Relaxed structures: F-43m GaP(110) on Pnma Sb2S3(101)

3 cells of GaP(110) on 1 of Sb2S3(101), with [1-10] along [010]; the film is strained by −0.1% and −1.7% in the plane and +0.8% along its normal. The learned potential PET-MAD placed the film on the substrate, for up to three pairs of terminations. DFT then relaxed up to 6 Å on each side of the interface, with the rest of the substrate held and the rest of the film rigid, and the same atoms of each slab alone.

The interface (30 Ga, 30 P, 36 S and 24 Sb atoms), relaxed in r2SCAN+rVV10:
120
Lattice="3.8389 0 0 0 16.0262 0 0 0 57.6" pbc="T T F"
S 2.878 14.323 7.124
S 0.963 11.507 8.444
Sb 0.959 13.998 8.701
S 0.954 8.05 8.842
Sb 2.872 6.458 9.195
Sb 2.887 10.725 10.135
S 0.957 4.126 10.212
Sb 2.879 2.115 10.695
S 2.88 12.975 11.095
S 0.958 0.448 11.48
S 2.874 6.793 11.655
S 0.963 10.221 12.22
Sb 0.95 5.087 12.474
S 2.881 3.066 12.952
Sb 0.956 12.537 13.054
Sb 0.96 0.814 13.991
S 2.879 15.173 14.13
Sb 2.879 9.296 14.45
S 2.879 11.801 14.776
S 2.879 6.206 15.102
S 0.96 9.19 16.12
S 0.96 3.594 16.447
Sb 0.96 6.1 16.772
S 0.96 0.222 17.093
Sb 2.879 14.581 17.232
Sb 2.879 2.832 18.156
S 0.96 12.333 18.238
Sb 2.879 10.304 18.707
S 2.879 5.137 19.04
S 0.96 8.61 19.503
S 2.879 14.956 19.73
S 0.96 2.402 20.194
Sb 0.96 13.263 20.526
S 2.879 11.233 20.995
Sb 0.96 4.708 21.078
Sb 0.96 8.985 22.002
S 2.879 7.317 22.141
Sb 2.879 1.44 22.461
S 2.879 3.946 22.787
S 2.879 14.377 23.114
S 0.96 1.334 24.131
S 0.96 11.765 24.458
Sb 0.96 14.271 24.784
S 0.96 8.393 25.104
Sb 2.879 6.726 25.243
S 0.966 4.472 26.182
Sb 2.883 10.858 26.2
Sb 2.891 2.325 26.79
S 2.884 13.027 27.482
S 0.97 0.767 27.688
S 2.885 7.157 27.706
S 0.962 10.155 27.975
Sb 0.966 5.462 28.404
S 2.888 3.5 28.993
Sb 0.954 12.181 29.315
Sb 0.972 1.698 30.23
S 2.892 0.044 30.708
S 2.888 10.686 30.719
Sb 0.98 8.109 30.752
S 2.898 6.4 31.147
P 0.983 3.455 32.668
P 0.98 13.911 32.697
Ga 2.903 4.761 32.952
Ga 2.901 10.334 33.007
Ga 2.9 15.206 32.952
P 0.982 8.967 33.102
P 2.903 0.808 34.692
Ga 0.983 2.165 34.68
P 2.904 6.132 34.846
Ga 0.983 12.971 34.799
Ga 0.984 7.45 34.896
P 2.902 11.628 34.902
P 0.985 3.457 36.692
Ga 2.904 10.2 36.749
Ga 2.904 15.585 36.711
Ga 2.905 4.794 36.779
P 0.985 8.856 36.759
P 0.985 14.243 36.762
P 2.904 0.841 38.679
Ga 0.984 2.183 38.678
P 2.904 6.183 38.679
Ga 0.984 7.525 38.678
P 2.904 11.525 38.679
Ga 0.984 12.867 38.678
P 0.985 3.512 40.616
Ga 2.903 4.854 40.615
P 0.985 8.854 40.616
Ga 2.903 10.196 40.615
P 0.985 14.196 40.616
Ga 2.903 15.538 40.615
P 2.904 0.841 42.553
Ga 0.984 2.183 42.552
P 2.904 6.183 42.553
Ga 0.984 7.525 42.552
P 2.904 11.525 42.553
Ga 0.984 12.867 42.552
P 0.985 3.512 44.489
Ga 2.903 4.854 44.489
P 0.985 8.854 44.489
Ga 2.903 10.196 44.489
P 0.985 14.196 44.489
Ga 2.903 15.538 44.489
P 2.907 0.818 46.44
Ga 0.988 2.165 46.397
P 2.907 6.16 46.44
Ga 0.988 7.507 46.397
P 2.907 11.502 46.44
Ga 0.988 12.849 46.397
P 0.99 3.507 48.337
P 0.99 8.849 48.337
P 0.99 14.191 48.337
Ga 2.911 4.852 48.431
Ga 2.911 10.194 48.431
Ga 2.911 15.536 48.431
Ga 0.984 1.799 49.903
Ga 0.984 7.141 49.903
Ga 0.984 12.483 49.903
P 2.905 0.669 50.506
P 2.905 6.012 50.506
P 2.905 11.354 50.506

The strained slab of F-43m GaP(110) alone (30 Ga and 30 P atoms), relaxed in r2SCAN+rVV10:
60
Lattice="3.8389 0 0 0 16.0262 0 0 0 32" pbc="T T F"
P 0.984 3.358 7.08
P 0.985 8.7 7.079
P 0.983 14.041 7.08
Ga 2.904 4.488 7.684
Ga 2.904 9.83 7.683
Ga 2.903 15.171 7.683
P 2.907 0.854 9.246
Ga 0.989 2.197 9.153
P 2.908 6.196 9.247
Ga 0.99 7.54 9.152
P 2.907 11.538 9.247
Ga 0.989 12.882 9.153
P 0.989 3.503 11.144
P 0.989 8.845 11.143
P 0.989 14.188 11.144
Ga 2.91 4.852 11.184
Ga 2.91 10.194 11.184
Ga 2.91 15.536 11.184
P 2.91 0.855 13.094
Ga 0.989 2.197 13.094
P 2.91 6.197 13.094
Ga 0.989 7.539 13.094
P 2.91 11.539 13.094
Ga 0.989 12.881 13.094
P 0.99 3.526 15.031
Ga 2.909 4.868 15.03
P 0.99 8.868 15.031
Ga 2.909 10.21 15.03
P 0.99 14.21 15.031
Ga 2.909 15.552 15.03
P 2.91 0.855 16.968
Ga 0.989 2.197 16.967
P 2.91 6.197 16.968
Ga 0.989 7.539 16.967
P 2.91 11.539 16.968
Ga 0.989 12.881 16.967
P 0.99 3.526 18.904
Ga 2.909 4.868 18.904
P 0.99 8.868 18.904
Ga 2.909 10.21 18.904
P 0.99 14.21 18.904
Ga 2.909 15.552 18.904
Ga 0.993 2.179 20.812
Ga 0.993 7.521 20.812
Ga 0.993 12.863 20.812
P 2.912 0.833 20.855
P 2.912 6.175 20.855
P 2.912 11.517 20.855
P 0.996 3.521 22.752
Ga 2.916 4.866 22.846
P 0.996 8.864 22.752
Ga 2.916 10.208 22.846
P 0.996 14.206 22.752
Ga 2.916 15.55 22.846
Ga 0.99 1.814 24.318
Ga 0.99 7.156 24.318
Ga 0.99 12.498 24.318
P 2.91 0.684 24.921
P 2.91 6.026 24.921
P 2.91 11.368 24.921
